Relaxed structures: amorphous SiO2/HfO2 with an oxide layer of 75% Sn and 25% Ta

Each slab has the added oxide between SiO2 below and HfO2 above. Learned potentials melted, quenched and relaxed it. DFT then relaxed only its middle, for up to 12 steps.

A slab (Hf24O113Si24Sn6Ta2), relaxed in r2SCAN:
169
Lattice="10.5 0 0 0 10.5 0 0 0 30" pbc="T T F"
O 4.05 3.231 5.483
O 6.595 4.036 5.555
O 1.349 4.02 5.735
O 7.47 6.649 5.746
O 6.12 1.372 5.892
O 5.039 7.69 5.901
O 3.249 5.728 5.965
Si 5.555 2.891 6.067
O 6.96 9.418 6.102
Si 2.902 4.169 6.215
O 9.084 4.483 6.154
Si 7.578 5.099 6.32
Si 6.583 7.89 6.382
O 8.576 0.774 6.574
Si 0.034 3.964 6.72
Si 3.808 7.034 6.73
Si 7.029 0.372 6.828
O 2.605 8.134 6.839
O 0.008 2.388 7.107
O 0.534 10.145 7.072
Si 9.966 0.881 7.384
O 5.448 2.96 7.674
Si 1.488 8.949 7.725
O 2.979 3.756 7.807
O 0.316 5.029 7.911
O 6.995 5.216 7.855
O 6.71 7.757 8.007
O 4.504 6.445 8.104
O 0.514 7.755 8.281
O 6.599 0.377 8.453
Si 4.164 3.02 8.631
Si 6.077 6.374 8.573
O 2.411 9.719 8.811
O 9.461 0.794 8.914
Si 0.559 6.25 8.922
O 3.743 1.508 9.039
O 2.253 6.078 9.294
O 1.283 1.623 9.515
Si 2.545 0.611 9.623
O 4.203 4.057 9.868
Si 3.794 5.674 9.93
Si 6.744 0.673 10.067
Si 10.296 1.494 10.147
O 7.198 2.245 10.104
O 5.486 6.218 10.076
O 10.17 6.144 10.217
O 9.643 2.929 10.52
O 7.768 10.075 10.74
O 7.991 4.842 10.883
O 5.423 0.596 11.029
Si 8.11 3.23 11.02
O 2.675 0.139 11.154
O 8.168 7.435 11.173
Si 8.992 6.053 11.311
O 3.42 5.937 11.483
O 10.452 0.723 11.558
Si 7.899 8.883 11.841
Sn 4.094 0.403 12.445
O 7.703 2.834 12.525
O 6.443 8.77 12.564
Si 3.118 5.179 12.839
O 9.684 5.803 12.765
O 1.828 4.2 12.903
O 9.095 9.128 12.884
Sn 0.909 1.406 13.146
O 3.857 8.726 13.149
O 4.472 4.512 13.427
O 2.827 1.441 13.53
O 1.161 8.57 13.556
O 10.286 2.905 13.765
O 2.583 6.399 13.822
Si 5.438 8.831 13.8
Hf 0.339 4.925 14.095
Si 2.596 8.024 14.077
Si 10.2 9.188 14.07
O 5.255 10.469 14.158
O 0.05 0.221 14.439
Sn 8.281 2.857 14.363
O 7.607 1.175 15.02
O 5.751 7.862 14.969
Sn 4.777 4.246 15.327
O 9.174 4.41 15.309
O 9.625 8.401 15.343
O 6.713 3.944 15.375
O 2.985 8.184 15.604
O 0.768 6.062 15.72
O 4.263 2.215 15.924
O 2.813 4.215 15.9
Sn 5.919 0.843 16.007
O 4.67 5.897 16.498
O 1.433 2.126 16.642
Si 2.885 2.804 16.82
Hf 2.58 6.36 16.783
O 7.456 6.618 16.837
Hf 9.983 7.231 16.887
O 6.285 9.638 16.945
Hf 7.942 4.697 16.984
Hf 5.729 7.637 16.999
O 6.445 2.095 17.427
O 1.254 7.849 17.593
O 9.071 2.891 17.883
O 9.567 5.449 17.908
Sn 0.128 1.644 18.096
O 3.701 7.734 18.248
O 0.926 10.39 18.221
O 3.344 3.056 18.328
O 2.161 5.306 18.298
O 3.561 0.174 18.488
O 9.251 8.086 18.541
O 8.777 0.572 18.606
Ta 2.296 9.225 18.75
O 7.307 4.125 18.809
Ta 7.426 1.97 19.015
O 6.16 8.044 19.049
Hf 7.714 9.325 19.076
O 0.653 3.017 19.532
O 6.441 0.325 19.64
Hf 9.537 4.356 19.727
Hf 2.38 4.146 19.846
O 5.466 5.704 19.843
O 5.773 2.552 20.123
Hf 4.45 0.876 20.161
Hf 4.5 7.356 20.198
O 1.237 8.656 20.208
O 0.42 5.686 20.279
Hf 10.157 7.547 20.337
O 8.377 2.751 20.604
O 3.656 9.335 20.563
Hf 6.451 4.342 20.66
O 8.272 5.651 20.749
O 3.214 2.345 20.768
O 3.167 5.889 20.756
O 8.59 9.015 20.765
O 4.647 0.587 22.376
O 9.896 0.588 22.369
O 4.645 4.083 22.377
O 9.894 4.085 22.371
O 4.642 7.582 22.37
O 9.892 7.583 22.365
O 2.117 0.586 22.57
O 7.364 0.583 22.567
O 2.115 4.084 22.57
O 7.364 4.082 22.569
O 2.111 7.584 22.559
O 7.362 7.583 22.559
Hf 8.478 5.834 22.848
Hf 8.478 9.333 22.846
Hf 3.231 2.336 22.861
Hf 8.48 2.333 22.854
Hf 3.228 5.836 22.854
Hf 3.228 9.333 22.852
Hf 0.642 0.583 23.957
Hf 5.893 0.581 23.961
Hf 0.639 4.084 23.959
Hf 5.892 4.082 23.962
Hf 0.639 7.583 23.951
Hf 5.891 7.581 23.954
O 4.594 2.336 24.34
O 9.843 2.336 24.331
O 4.593 5.837 24.332
O 9.841 5.839 24.327
O 4.594 9.332 24.326
O 9.843 9.335 24.322
O 1.785 2.334 24.384
O 7.037 2.33 24.38
O 1.784 5.837 24.378
O 7.036 5.834 24.376
O 1.786 9.331 24.376
O 7.038 9.329 24.376

A slab (Hf24O113Si24Sn6Ta2), relaxed in r2SCAN:
169
Lattice="10.5 0 0 0 10.5 0 0 0 29" pbc="T T F"
O 5.556 5.339 5.036
O 2.915 6.08 5.063
O 3.831 10.454 5.075
O 4.749 7.971 5.157
O 6.627 9.704 5.179
O 1.243 9.675 5.31
Si 4.431 6.442 5.541
O 7.293 3.114 5.588
O 9.223 9.119 5.578
Si 5.069 9.499 5.615
O 1.045 4.351 5.697
O 0.517 7.113 5.695
Si 2.395 0.167 5.874
O 1.891 1.73 5.928
O 9.864 2.401 6
Si 6.113 4.17 6.035
Si 1.555 5.878 5.952
Si 0.204 8.68 6.087
Si 7.862 9.688 6.256
Si 0.844 2.901 6.433
O 4.822 3.277 6.507
Si 8.362 2.306 6.566
O 8.015 0.734 6.745
O 4.457 6.346 7.156
O 5.171 9.845 7.214
O 6.718 4.893 7.373
O 2.683 10.059 7.36
O 1.917 5.953 7.534
O 7.599 8.615 7.471
O 0.293 8.938 7.694
O 8.348 3.036 8.037
O 0.941 3.118 8.046
Si 4.509 2.993 8.086
Si 3.371 5.82 8.218
Si 4.021 10.445 8.196
O 3.85 1.557 8.285
Si 7.117 3.914 8.617
O 3.652 4.265 8.636
O 5.89 2.917 8.928
Si 7.569 8.27 9.05
Si 10.429 8.606 9.238
O 9.063 7.758 9.366
Si 0.842 3.178 9.644
O 3.437 6.652 9.593
O 6.619 7.099 9.615
O 4.332 9.829 9.589
O 10.172 10.086 9.883
O 7.469 4.7 9.991
O 0.866 4.752 10.042
O 0.944 7.591 10.007
O 7.224 9.546 9.97
O 10.005 2.347 10.067
O 2.015 2.326 10.42
Si 6.684 5.917 10.731
Si 9.804 0.904 10.779
Si 0.922 6.173 10.841
O 5.14 5.597 11.095
Si 3.83 6.658 11.242
Si 4.293 9.794 11.181
O 8.276 0.922 11.327
Si 7.211 10.195 11.448
O 4.221 8.239 11.468
O 2.96 0.072 11.634
Si 1.954 1.322 11.704
O 5.643 0.01 11.784
O 10.14 6.147 11.816
O 2.285 6.168 11.774
O 0.426 0.835 11.962
O 7.327 6.249 12.242
O 7.812 9.327 12.699
O 2.384 2.14 13.002
O 4.147 6.629 13.102
Hf 9.186 6.155 13.486
Sn 5.847 6.042 13.862
O 3.738 4.136 14.01
O 6.516 4.253 14.002
O 9.643 8.026 14.133
O 9.175 4.323 14.442
O 0.695 6.025 14.444
Hf 2.799 5.862 14.45
Ta 8.171 9.33 14.584
Ta 2.82 2.66 14.715
O 7.401 6.975 14.821
O 9.226 0.355 15.07
O 6.436 9.672 15.064
O 0.942 2.002 15.297
O 0.986 9.721 15.426
O 4.029 1.55 15.463
O 4.594 6.341 15.508
Hf 7.442 3.585 15.573
Si 0.25 0.606 15.738
O 2.071 4.237 15.739
O 6.8 1.847 15.77
Hf 0.385 7.842 15.845
Sn 0.107 4.444 15.912
O 2.294 7.247 15.975
Sn 5.56 0.455 16.379
O 9.593 6.202 16.396
O 8.643 8.605 16.465
O 4.208 9.572 16.733
O 9.149 3.413 16.887
Sn 7.714 6.691 16.925
O 6.573 4.839 16.958
Hf 4.031 7.711 16.96
O 0.119 0.713 17.402
O 6.04 7.573 17.663
O 0.318 8.398 17.846
O 7.122 10.455 17.857
O 0.642 4.644 17.982
O 5.125 1.492 18.088
Hf 9.075 9.719 18.223
O 3.195 7.695 18.749
Sn 9.229 4.194 18.753
O 3.834 4.846 18.775
O 8.032 5.792 18.802
O 7.463 3.272 19.127
Hf 5.854 4.695 19.051
O 8.901 1.015 19.281
Hf 0.663 1.21 19.323
O 2.34 2.569 19.325
O 2.388 10.44 19.279
Hf 6.95 1.347 19.381
O 8.228 8.422 19.357
Hf 3.833 1.263 19.538
Hf 1.983 4.684 19.463
Hf 1.488 8.293 19.465
Sn 6.322 8.266 19.555
O 10.462 3.127 19.98
O 0.86 6.42 19.985
O 5.583 6.477 20.05
O 0.078 9.863 20.004
O 5.445 10.075 20.014
O 5.239 2.865 20.088
O 1.468 1.223 21.658
O 6.718 1.223 21.656
O 1.469 4.723 21.66
O 6.719 4.724 21.658
O 1.472 8.217 21.663
O 6.72 8.22 21.659
O 9.441 1.222 21.85
O 4.191 1.231 21.852
O 4.19 4.733 21.854
O 9.442 4.726 21.854
O 4.191 8.228 21.853
O 9.443 8.222 21.853
Hf 0.056 2.974 22.14
Hf 5.306 2.981 22.14
Hf 0.06 6.474 22.145
Hf 5.309 6.48 22.142
Hf 0.057 9.973 22.141
Hf 5.306 9.979 22.139
Hf 2.721 1.229 23.242
Hf 7.969 1.222 23.24
Hf 2.721 4.729 23.246
Hf 7.971 4.723 23.243
Hf 2.724 8.227 23.247
Hf 7.972 8.222 23.243
O 1.425 2.979 23.616
O 6.675 2.977 23.614
O 1.43 6.474 23.621
O 6.679 6.474 23.616
O 1.425 9.979 23.615
O 6.674 9.977 23.614
O 3.867 2.981 23.666
O 9.116 2.971 23.664
O 3.873 6.481 23.673
O 9.121 6.474 23.671
O 3.867 9.98 23.664
O 9.116 9.973 23.665

A slab (Hf24O113Si24Sn6Ta2), relaxed in r2SCAN:
169
Lattice="10.5 0 0 0 10.5 0 0 0 29" pbc="T T F"
O 7.792 6.409 5.056
O 9.318 0.576 5.17
O 4.4 3.028 5.246
O 6.5 4.325 5.209
O 5.131 6.697 5.164
O 0.735 9.336 5.194
O 9.634 3.344 5.34
O 1.735 3.892 5.431
O 7.236 1.981 5.495
O 10.344 5.91 5.547
O 2.828 7.731 5.453
Si 6.416 5.857 5.631
Si 8.843 1.992 5.83
Si 5.953 2.95 5.811
O 9.013 8.357 5.81
Si 9.833 9.723 5.906
Si 0.259 4.372 5.951
Si 9.035 6.769 6.012
Si 2.049 9.017 6.051
Si 3.193 3.701 6.16
O 2.794 10.474 6.159
Si 3.943 6.858 6.267
O 3.531 5.275 6.641
O 3.059 2.506 7.282
O 6.294 5.914 7.26
O 9.304 1.963 7.399
O 5.747 2.725 7.4
Si 2.815 0.906 7.511
O 4.352 7.884 7.503
O 1.593 8.544 7.534
O 9.842 10.011 7.506
O 0.318 4.396 7.578
O 8.743 6.346 7.584
Si 10.226 0.905 8.233
O 1.346 0.961 8.202
O 3.918 0.04 8.397
Si 7.461 5.685 8.362
O 7.516 4.09 8.679
Si 4.365 9.009 8.681
Si 6.361 2.916 8.86
O 1.414 6.329 8.932
Si 1.127 4.733 8.995
Si 1.577 7.911 9.01
O 6.946 1.458 9.233
O 5.861 9.339 9.229
O 2.658 4.215 9.383
O 7.077 6.542 9.676
O 3.116 8.34 9.654
O 9.873 0.922 9.781
O 5.139 3.305 9.851
O 0.366 8.472 9.899
Si 6.443 0.146 10.076
O 0.123 4.207 10.139
Si 3.957 4.291 10.378
O 4.732 5.717 10.482
O 7.774 10.181 10.868
O 5.263 0.724 10.979
Si 6.075 6.54 10.967
Si 9.201 0.404 11.16
O 5.34 7.905 11.437
Si 0.107 8.276 11.522
Sn 10.226 3.339 11.853
O 3.454 4.088 11.9
Sn 3.44 8.13 11.914
O 10.122 9.796 11.911
O 9.05 1.79 11.993
O 9.402 7.277 11.958
O 1.523 7.582 11.972
O 3.163 10.043 11.98
O 7.035 6.033 12.182
Si 4.452 0.44 12.351
O 1.367 2.715 12.634
O 9.317 4.76 12.77
Si 8.541 6.178 12.825
O 3.907 1.818 12.958
Si 2.888 3.061 13.033
O 5.475 10.18 13.309
O 3.545 7.747 13.858
O 0.595 8.816 14.157
O 8.458 6.539 14.418
O 2.975 3.568 14.575
O 7.765 9.247 14.63
O 10.265 1.087 14.925
Ta 2.038 7.97 14.946
Sn 6.218 0.131 15.052
Sn 9.637 9.757 15.132
O 7.428 1.631 15.218
O 1.337 6.323 15.377
O 4.474 0.812 15.704
O 9.577 3.949 15.717
Sn 4.004 2.642 15.975
Hf 9.978 5.822 15.995
Hf 7.415 7.666 16.025
O 5.61 3.753 16.103
Hf 9.083 2.085 16.192
O 5.769 6.554 16.353
O 9.452 8.017 16.353
O 2.327 9.062 16.393
O 5.99 9.181 16.457
O 9.019 0.038 16.971
O 8.068 5.721 17.002
Ta 6.118 5.027 17.343
O 3.556 2.556 17.852
O 7.697 2.785 17.926
O 0.071 5.467 17.881
O 10.316 2.611 17.99
O 3.869 7.826 18.233
O 7.524 8.182 18.222
O 0.578 8.002 18.307
Sn 2.277 9.103 18.418
Hf 5.518 9.101 18.418
O 4.672 5.232 18.501
Hf 9.481 9.311 18.476
Hf 9.07 4.248 18.559
O 0.846 10.467 18.735
O 3.777 10.318 18.977
O 6.221 0.312 19.052
O 7.095 5.06 19.13
Hf 3.953 1.758 19.568
O 9.031 0.404 19.68
Hf 0.294 1.649 19.651
Hf 7.415 1.726 19.666
Hf 0.56 6.546 19.718
O 2.165 5.444 19.841
Hf 3.79 6.498 19.768
Hf 7.637 6.831 19.839
O 9.308 5.589 20.079
O 5.73 7.792 20.13
O 2.151 2.38 20.2
O 5.654 2.687 20.224
O 9.157 2.933 20.241
O 2.236 8.025 20.237
O 9.239 8.11 20.212
O 0.446 1.577 21.877
O 3.943 1.578 21.877
O 7.444 1.579 21.878
O 0.446 6.829 21.869
O 3.946 6.83 21.869
O 7.447 6.83 21.87
O 0.446 4.104 22.067
O 3.942 4.104 22.064
O 7.444 4.106 22.066
O 0.445 9.356 22.067
O 3.95 9.357 22.066
O 7.449 9.359 22.063
Hf 2.198 8.241 22.349
Hf 5.699 8.241 22.35
Hf 2.194 2.987 22.359
Hf 5.693 2.99 22.356
Hf 9.194 2.989 22.358
Hf 9.196 8.241 22.352
Hf 0.446 0.324 23.46
Hf 3.948 0.325 23.46
Hf 7.447 0.325 23.46
Hf 0.447 5.577 23.454
Hf 3.945 5.577 23.452
Hf 7.446 5.578 23.454
O 2.193 1.618 23.835
O 5.691 1.622 23.833
O 9.197 1.62 23.833
O 2.194 6.87 23.822
O 5.696 6.873 23.824
O 9.198 6.871 23.826
O 2.196 4.428 23.884
O 5.693 4.432 23.878
O 9.194 4.43 23.881
O 2.198 9.675 23.879
O 5.7 9.678 23.882
O 9.194 9.676 23.884

A slab (Hf24O113Si24Sn6Ta2), relaxed in r2SCAN:
169
Lattice="10.5 0 0 0 10.5 0 0 0 29" pbc="T T F"
O 3.676 7.601 5.053
O 3.082 10.198 5.187
O 2.122 2.226 5.35
O 2.661 4.949 5.344
O 5.307 5.463 5.269
O 0.123 4.007 5.545
O 5.762 9.239 5.56
Si 3.829 6.07 5.65
Si 4.127 9.036 5.732
O 0.396 0.261 5.778
O 7.866 4.524 5.802
O 7.292 7.121 5.794
Si 1.979 0.696 5.926
O 8.884 2.026 5.903
Si 1.704 3.715 5.907
O 8.358 9.813 5.857
Si 6.698 5.622 6.149
Si 9.169 3.607 6.227
Si 7.172 8.71 6.226
Si 9.377 0.523 6.355
O 3.804 6.419 7.233
O 4.008 9.13 7.349
O 2.336 0.606 7.521
O 1.901 3.538 7.509
O 6.119 5.39 7.701
O 9.402 3.874 7.812
O 7.287 8.563 7.86
O 9.405 0.626 7.982
O 8.967 6.445 8.096
Si 3.455 10.267 8.345
Si 4.685 5.792 8.424
Si 9.754 5.168 8.717
O 9.822 8.656 8.717
O 0.86 5.498 8.77
Si 8.414 7.812 8.771
O 4.608 0.813 8.867
Si 1.95 4.297 8.961
O 3.547 4.766 9.14
Si 9.806 10.184 9.195
O 5.271 6.851 9.529
O 2.815 9.714 9.709
O 0.602 0.297 9.857
O 1.2 3.469 10.217
O 9.393 4.755 10.239
Si 5.367 0.559 10.288
O 6.792 1.329 10.274
O 8.039 7.479 10.293
O 8.678 10.206 10.332
O 5.359 9.422 10.524
Si 4.82 7.861 10.72
O 9.293 2.255 10.813
O 3.269 7.525 10.843
Si 1.735 10.221 10.816
Si 8.214 1.09 11.007
Si 10.225 3.587 11.039
O 4.698 1.279 11.575
O 2.186 0.988 11.691
Si 8.735 7.136 11.726
O 10.311 6.875 11.807
O 1.288 9.109 11.869
Sn 1.76 7.206 12.04
O 2.162 5.274 12.211
O 5.478 7.601 12.221
O 7.953 5.82 12.313
O 8.084 0.69 12.571
Si 3.444 1.418 12.573
O 4.78 4.737 12.564
O 10.172 3.856 12.652
O 8.312 8.405 12.66
Si 3.263 4.501 13.096
O 3.135 2.886 13.157
Sn 6.212 5.861 13.162
Si 7.999 9.801 13.382
O 3.093 7.616 13.698
O 3.804 0.386 13.825
Hf 4.816 8.873 13.966
O 6.525 9.771 14.021
Hf 9.277 4.185 14.412
O 1.423 0.804 14.467
O 9.211 9.791 14.508
O 3.08 5.092 14.623
O 7.099 4.686 14.715
O 5.822 7.123 14.703
O 8.871 6.316 14.932
O 9.005 2.264 14.963
Si 2.664 6.638 14.991
O 1.071 6.911 15
Sn 10.197 0.805 15.466
Sn 9.883 7.905 15.49
Ta 2.792 0.645 15.729
O 3.996 9.521 15.744
O 0.073 4.287 15.893
Hf 7.11 6.285 16.08
O 3.623 6.994 16.23
O 0.525 9.438 16.191
O 3.632 2.214 16.262
O 7.914 8.21 16.263
O 1.068 1.626 16.823
O 8.351 5.213 17.524
O 9.903 7.395 17.548
Hf 4.03 8.477 17.542
Sn 0.566 3.498 17.618
O 5.83 4.886 17.596
O 5.897 7.454 17.564
Hf 4.171 3.597 17.706
O 2.575 10.241 17.651
O 5.997 2.418 17.753
O 2.355 4.535 17.788
O 5.721 10.02 17.84
O 9.121 2.695 17.872
O 9.166 10.24 17.861
O 2.159 7.704 17.98
Sn 7.45 8.985 18.038
Hf 0.607 8.878 18.194
Ta 7.451 3.587 18.266
O 3.866 2.187 19.093
Hf 9.346 6.297 19.193
Hf 2.312 0.93 19.319
Hf 5.692 0.923 19.27
Hf 9.301 1.135 19.321
O 0.671 2.201 19.32
Hf 2.252 6.157 19.256
Hf 5.737 6.253 19.269
O 0.36 4.862 19.369
O 4.071 7.334 19.383
O 7.626 7.426 19.384
O 4.123 4.833 19.644
O 7.515 2.192 19.672
O 0.558 10.198 19.743
O 7.47 10.186 19.75
O 7.429 4.804 19.782
O 0.489 7.394 19.759
O 4.01 10.231 19.817
O 2.266 0.758 21.391
O 5.766 0.761 21.386
O 9.257 0.76 21.388
O 2.268 6.01 21.396
O 5.77 6.013 21.398
O 9.259 6.011 21.399
O 2.27 3.481 21.584
O 5.767 3.484 21.59
O 9.265 3.485 21.587
O 2.269 8.731 21.587
O 5.772 8.731 21.59
O 9.268 8.731 21.587
Hf 0.519 4.598 21.876
Hf 4.019 4.598 21.878
Hf 7.516 4.601 21.881
Hf 0.518 9.846 21.873
Hf 4.021 9.845 21.871
Hf 7.518 9.847 21.871
Hf 2.268 2.008 22.974
Hf 5.767 2.007 22.974
Hf 9.264 2.01 22.973
Hf 2.269 7.261 22.979
Hf 5.77 7.26 22.984
Hf 9.268 7.261 22.983
O 0.511 0.713 23.344
O 4.02 0.711 23.344
O 7.513 0.714 23.345
O 0.519 3.154 23.397
O 4.016 3.153 23.404
O 7.516 3.156 23.404
O 0.519 5.964 23.351
O 4.019 5.963 23.353
O 7.516 5.964 23.361
O 0.519 8.407 23.402
O 4.019 8.405 23.401
O 7.521 8.409 23.406

A slab (Hf24O113Si24Sn6Ta2), relaxed in r2SCAN:
169
Lattice="10.5 0 0 0 10.5 0 0 0 30" pbc="T T F"
O 2.317 4.683 5.433
O 4.77 3.497 5.626
O 10.159 4.002 5.595
O 4.715 6.122 5.703
O 7.372 3.883 5.985
Si 3.841 4.795 6.025
O 1.594 2.268 6.206
Si 1.159 3.825 6.221
O 6.919 7.622 6.237
O 6.469 1.469 6.458
Si 6.066 3.047 6.509
Si 8.874 3.632 6.546
O 2.811 0.039 6.579
O 8.157 9.908 6.579
Si 5.41 7.195 6.713
O 8.982 2.022 6.84
O 4.389 8.449 6.781
O 9.612 7.793 6.993
Si 7.846 0.887 7.136
Si 8.081 8.376 7.121
Si 2.26 1.358 7.355
Si 3.17 9.232 7.472
O 3.602 4.779 7.624
O 1.856 8.238 7.639
O 1.033 4.197 7.808
O 8.996 4.578 7.869
O 5.712 3.369 8.081
Si 0.318 7.854 8.114
O 3.384 2.216 8.167
O 5.585 6.609 8.228
O 1.217 0.791 8.458
Si 4.162 3.597 8.566
O 7.768 0.681 8.721
Si 10.361 4.846 8.722
O 7.567 8.204 8.68
O 3.718 9.927 8.848
O 0.245 6.421 8.888
O 10.392 9.069 9.09
Si 6.31 7.515 9.403
Si 0.526 10.469 9.642
O 3.955 4.109 10.047
O 5.66 8.89 9.952
Si 8.267 0.298 10.235
O 9.801 0.831 10.229
O 10.227 4.463 10.311
Si 4.359 9.74 10.328
O 6.597 6.581 10.648
O 4.569 0.742 10.915
O 8.263 9.263 10.869
O 1.423 10.125 10.956
O 9.94 6.976 11.25
O 7.498 1.228 11.309
O 1.86 5.459 11.349
Si 3.208 4.535 11.427
Si 0.213 5.536 11.485
O 3.703 8.808 11.509
Si 9.033 8.191 11.836
O 7.455 4.411 11.86
O 2.847 3.048 12.043
O 4.343 5.357 12.223
Hf 6.244 5.856 12.448
Sn 7.901 2.671 12.518
Si 0.878 9.969 12.498
Sn 4.181 1.725 12.578
O 10.013 9.142 12.677
O 8.015 7.463 12.939
O 10.327 5.137 13.001
O 0.632 0.956 13.051
O 6.01 2.355 13.296
O 5.621 7.911 13.271
Ta 3.808 8.871 13.412
O 1.931 9.116 13.373
O 4.212 0.141 13.759
O 9.101 2.734 14.046
Si 7.035 8.176 14.11
O 6.144 4.813 14.254
O 3.969 3.083 14.406
O 7.529 9.673 14.441
Si 5.622 3.366 14.595
Sn 10.463 1.518 14.817
Sn 0.088 5.279 14.944
O 1.29 3.652 15.045
O 3.555 7.856 14.997
Si 2.885 3.748 15.504
O 3.353 5.29 15.541
O 6.992 7.348 15.465
O 1.218 6.745 15.575
O 1.562 0.974 15.734
O 6.181 2.656 15.917
O 9.042 5.315 16.049
Si 2.806 6.775 15.956
O 9.099 0.684 16.127
Ta 7.679 9.684 16.457
O 5.814 9.659 16.667
O 3.268 3.016 16.853
O 8.812 8.323 16.955
Hf 7.894 6.511 17.201
O 3.249 7.188 17.457
Sn 2.159 1.481 17.564
Sn 6.266 3.208 17.775
O 6.437 5.126 17.898
O 3.728 0.316 18.093
O 0.477 2.608 18.105
Hf 9.57 1.119 18.196
Hf 4.683 8.824 18.154
O 0.813 0.004 18.328
O 6.353 7.629 18.312
O 7.843 10.429 18.284
O 8.086 2.656 18.356
O 0.866 6.01 18.774
O 8.536 6.268 19.162
O 2.755 2.365 19.334
O 5.498 2.355 19.321
O 2.796 8.703 19.399
Hf 2.569 6.699 19.551
O 5.379 9.841 19.721
O 4.449 6.194 19.797
Hf 4.201 1.041 19.923
Hf 6.391 6.166 19.917
O 9.548 9.148 19.991
Hf 0.979 9.539 20.13
O 9.71 1.46 20.163
Hf 0.948 2.754 20.239
Hf 7.622 9.589 20.244
Hf 10.191 5.914 20.319
O 9.67 3.983 20.413
Hf 8.041 2.738 20.456
O 6.905 4.377 20.8
O 1.563 4.569 20.846
O 1.741 0.774 20.883
O 7.133 0.92 20.918
O 1.145 7.561 20.857
O 6.921 7.837 20.911
O 3.065 2.602 22.515
O 8.316 2.599 22.518
O 3.061 6.11 22.512
O 8.313 6.099 22.517
O 3.067 9.601 22.51
O 8.319 9.594 22.518
O 0.54 2.603 22.706
O 5.792 2.601 22.712
O 0.536 6.103 22.706
O 5.788 6.101 22.709
O 0.541 9.602 22.705
O 5.793 9.6 22.711
Hf 6.908 0.85 23.004
Hf 1.658 0.852 22.996
Hf 1.654 4.354 22.997
Hf 6.905 4.353 23.003
Hf 1.657 7.852 22.994
Hf 6.906 7.851 23.002
Hf 4.321 2.6 24.099
Hf 9.572 2.599 24.099
Hf 4.317 6.102 24.097
Hf 9.57 6.101 24.099
Hf 4.32 9.599 24.096
Hf 9.575 9.598 24.098
O 0.221 0.849 24.519
O 5.469 0.85 24.524
O 3.029 0.853 24.467
O 8.281 0.852 24.473
O 0.219 4.351 24.521
O 3.025 4.356 24.468
O 5.466 4.351 24.525
O 8.279 4.353 24.472
O 5.468 7.849 24.524
O 8.279 7.85 24.475
O 0.221 7.851 24.521
O 3.028 7.857 24.468
